Relaxed structures from a DFT study of Cu at the Σ3 (111)[1-10] symmetric tilt grain boundary (coherent twin) in fcc Ir

They can include metastable forms and reference structures, such as a clean host or a free molecule. Learned potentials proposed many of the starting structures, and made any amorphous part.

A bicrystal and its third vector (CuIr143), relaxed in r2SCAN:
144
Lattice="8.1564 -4.7091 0 8.1564 4.7091 0 0 0 26.6223" pbc="T T T"
Ir 8.836 -3.532 0
Ir 2.04 -1.178 0
Ir 4.757 -1.176 0
Ir 7.476 -1.176 0
Ir 10.196 -1.176 0
Ir 12.915 -1.177 0
Ir 3.4 1.177 0
Ir 6.117 1.177 0
Ir 8.836 1.176 0
Ir 11.555 1.177 0
Ir 14.273 1.177 0
Ir 7.476 3.532 0
Ir 7.478 -4.316 2.226
Ir 3.399 -1.963 2.23
Ir 6.118 -1.962 2.229
Ir 8.836 -1.963 2.226
Ir 11.555 -1.962 2.229
Ir 2.038 0.393 2.226
Ir 4.759 0.392 2.23
Ir 7.477 0.393 2.23
Ir 10.196 0.393 2.23
Ir 12.914 0.392 2.23
Ir 6.117 2.747 2.23
Ir 8.836 2.747 2.229
Ir 4.757 -2.746 4.436
Ir 7.477 -2.747 4.436
Ir 10.194 -2.747 4.436
Ir 0.679 -0.391 4.436
Ir 3.399 -0.393 4.437
Ir 6.116 -0.393 4.436
Ir 8.835 -0.391 4.437
Ir 11.555 -0.393 4.436
Ir 14.272 -0.393 4.437
Ir 4.757 1.963 4.437
Ir 7.477 1.962 4.436
Ir 10.194 1.962 4.436
Ir 8.836 -3.532 6.661
Ir 2.039 -1.177 6.657
Ir 4.762 -1.18 6.668
Ir 7.477 -1.177 6.656
Ir 10.194 -1.177 6.656
Ir 12.91 -1.179 6.668
Ir 3.398 1.177 6.656
Ir 6.117 1.177 6.657
Ir 8.835 1.182 6.668
Ir 11.554 1.177 6.657
Ir 14.273 1.176 6.656
Ir 7.475 3.533 6.656
Ir 7.478 -4.316 8.882
Ir 6.116 -1.962 8.881
Ir 8.836 -1.964 8.882
Ir 11.555 -1.962 8.881
Ir 2.038 0.393 8.882
Ir 4.756 0.396 8.882
Ir 7.474 0.389 8.882
Ir 10.198 0.389 8.882
Ir 12.916 0.396 8.882
Ir 6.121 2.746 8.882
Ir 8.835 2.746 8.881
Ir 11.551 2.747 8.882
Ir 4.759 -2.744 11.088
Ir 7.478 -2.748 11.091
Ir 10.192 -2.748 11.091
Ir 0.678 -0.389 11.091
Ir 3.386 -0.386 11.094
Ir 6.115 -0.396 11.089
Ir 8.835 -0.405 11.094
Ir 11.555 -0.396 11.089
Ir 14.284 -0.385 11.094
Ir 4.754 1.965 11.089
Ir 7.479 1.963 11.089
Ir 10.191 1.963 11.089
Cu 8.835 -3.532 13.311
Ir 2.042 -1.172 13.311
Ir 4.755 -1.176 13.31
Ir 7.483 -1.177 13.31
Ir 10.188 -1.177 13.31
Ir 12.916 -1.176 13.31
Ir 3.395 1.171 13.311
Ir 6.117 1.177 13.31
Ir 8.835 1.175 13.31
Ir 11.554 1.177 13.31
Ir 14.276 1.171 13.31
Ir 7.472 3.537 13.31
Ir 4.76 -2.745 15.532
Ir 7.479 -2.749 15.53
Ir 10.193 -2.749 15.53
Ir 0.679 -0.39 15.53
Ir 3.387 -0.386 15.527
Ir 6.116 -0.396 15.532
Ir 8.836 -0.406 15.527
Ir 11.556 -0.396 15.532
Ir 14.285 -0.386 15.527
Ir 4.755 1.965 15.532
Ir 7.48 1.962 15.532
Ir 10.192 1.962 15.532
Ir 7.477 -4.316 17.74
Ir 6.116 -1.962 17.74
Ir 8.835 -1.963 17.74
Ir 11.555 -1.962 17.74
Ir 2.037 0.393 17.739
Ir 4.755 0.396 17.739
Ir 7.473 0.389 17.739
Ir 10.196 0.389 17.739
Ir 12.915 0.396 17.739
Ir 6.12 2.747 17.739
Ir 8.835 2.746 17.741
Ir 11.55 2.746 17.739
Ir 8.835 -3.532 19.96
Ir 2.039 -1.177 19.965
Ir 4.761 -1.18 19.953
Ir 7.477 -1.177 19.965
Ir 10.194 -1.177 19.965
Ir 12.909 -1.18 19.954
Ir 3.398 1.176 19.965
Ir 6.117 1.177 19.965
Ir 8.836 1.182 19.954
Ir 11.554 1.177 19.965
Ir 14.273 1.176 19.965
Ir 7.475 3.532 19.965
Ir 4.758 -2.746 22.185
Ir 7.477 -2.748 22.185
Ir 10.195 -2.748 22.185
Ir 0.679 -0.392 22.185
Ir 3.399 -0.393 22.185
Ir 6.116 -0.393 22.185
Ir 8.836 -0.392 22.185
Ir 11.555 -0.393 22.185
Ir 14.273 -0.393 22.185
Ir 4.757 1.963 22.185
Ir 7.478 1.962 22.185
Ir 10.194 1.962 22.185
Ir 7.477 -4.316 24.396
Ir 3.398 -1.962 24.392
Ir 6.116 -1.962 24.393
Ir 8.835 -1.963 24.396
Ir 11.554 -1.962 24.393
Ir 2.037 0.393 24.396
Ir 4.757 0.393 24.392
Ir 7.476 0.393 24.392
Ir 10.195 0.393 24.392
Ir 12.913 0.393 24.392
Ir 6.116 2.747 24.392
Ir 8.835 2.747 24.393

A bicrystal and its third vector (CuIr59), relaxed in r2SCAN:
60
Lattice="4.0782 2.3546 0.0001 -5.4376 4.7091 0 0.0001 0.0004 26.6057" pbc="T T T"
Ir 0.678 1.177 0
Ir -3.399 3.532 0
Ir -0.682 3.534 0.001
Ir 2.038 3.531 0
Ir -2.04 5.889 0
Ir -2.038 2.75 2.231
Ir 0.68 2.749 2.229
Ir 3.4 2.749 2.225
Ir -3.397 5.103 2.23
Ir -0.678 5.103 2.23
Ir -0.678 1.963 4.437
Ir 2.041 1.964 4.437
Ir -4.757 4.319 4.437
Ir -2.038 4.318 4.437
Ir 0.68 4.317 4.437
Ir 0.675 1.175 6.671
Ir -3.394 3.529 6.663
Ir -0.681 3.538 6.663
Ir 2.04 3.531 6.652
Ir -2.039 5.888 6.653
Ir -2.043 2.747 8.881
Ir 0.683 2.745 8.881
Ir 3.4 2.748 8.885
Ir -3.398 5.106 8.881
Ir -0.681 5.099 8.881
Ir -0.677 1.964 11.092
Ir 2.049 1.968 11.092
Ir -4.755 4.318 11.092
Ir -2.047 4.325 11.092
Ir 0.683 4.306 11.092
Cu 0.675 1.176 13.304
Ir -3.38 3.531 13.303
Ir -0.671 3.55 13.303
Ir 2.036 3.517 13.303
Ir -2.054 5.893 13.303
Ir -0.677 1.965 15.515
Ir 2.05 1.969 15.515
Ir -4.755 4.319 15.514
Ir -2.046 4.326 15.514
Ir 0.683 4.307 15.514
Ir -2.043 2.748 17.725
Ir 0.683 2.747 17.725
Ir 3.4 2.749 17.722
Ir -3.398 5.107 17.725
Ir -0.681 5.1 17.725
Ir 0.676 1.176 19.935
Ir -3.394 3.53 19.943
Ir -0.68 3.539 19.944
Ir 2.04 3.533 19.954
Ir -2.039 5.889 19.953
Ir -0.678 1.965 22.169
Ir 2.041 1.965 22.169
Ir -4.757 4.32 22.169
Ir -2.038 4.319 22.169
Ir 0.681 4.319 22.169
Ir 0.681 2.75 24.377
Ir 3.399 2.749 24.381
Ir -2.038 2.751 24.376
Ir -3.397 5.104 24.376
Ir -0.678 5.104 24.376

A bicrystal and its third vector (CuIr35), relaxed in r2SCAN:
36
Lattice="4.0782 -2.3546 0 4.0782 2.3546 0 0 0 26.5773" pbc="T T T"
Ir 2.038 -1.175 0
Ir 4.758 -1.175 0
Ir 3.398 1.179 0
Ir 3.4 -1.959 2.23
Ir 2.037 0.396 2.23
Ir 4.757 0.392 2.23
Ir 0.679 -0.388 4.439
Ir 3.4 -0.392 4.439
Ir 6.115 -0.392 4.438
Ir 2.038 -1.176 6.651
Ir 4.757 -1.176 6.688
Ir 3.398 1.179 6.651
Ir 2.043 0.391 8.882
Ir 4.757 0.399 8.882
Ir 7.472 0.391 8.882
Ir 3.395 -0.389 11.096
Ir 6.119 -0.389 11.096
Ir 4.757 1.961 11.096
Ir 2.038 -1.175 13.289
Cu 4.757 -1.175 13.289
Ir 3.398 1.179 13.289
Ir 3.395 -0.389 15.482
Ir 6.119 -0.389 15.482
Ir 4.757 1.961 15.482
Ir 2.043 0.391 17.696
Ir 4.757 0.399 17.696
Ir 7.471 0.392 17.696
Ir 2.038 -1.176 19.927
Ir 4.757 -1.176 19.889
Ir 3.398 1.179 19.927
Ir 0.679 -0.388 22.139
Ir 3.4 -0.392 22.139
Ir 6.115 -0.392 22.139
Ir 3.4 -1.959 24.348
Ir 2.037 0.396 24.348
Ir 4.757 0.393 24.348
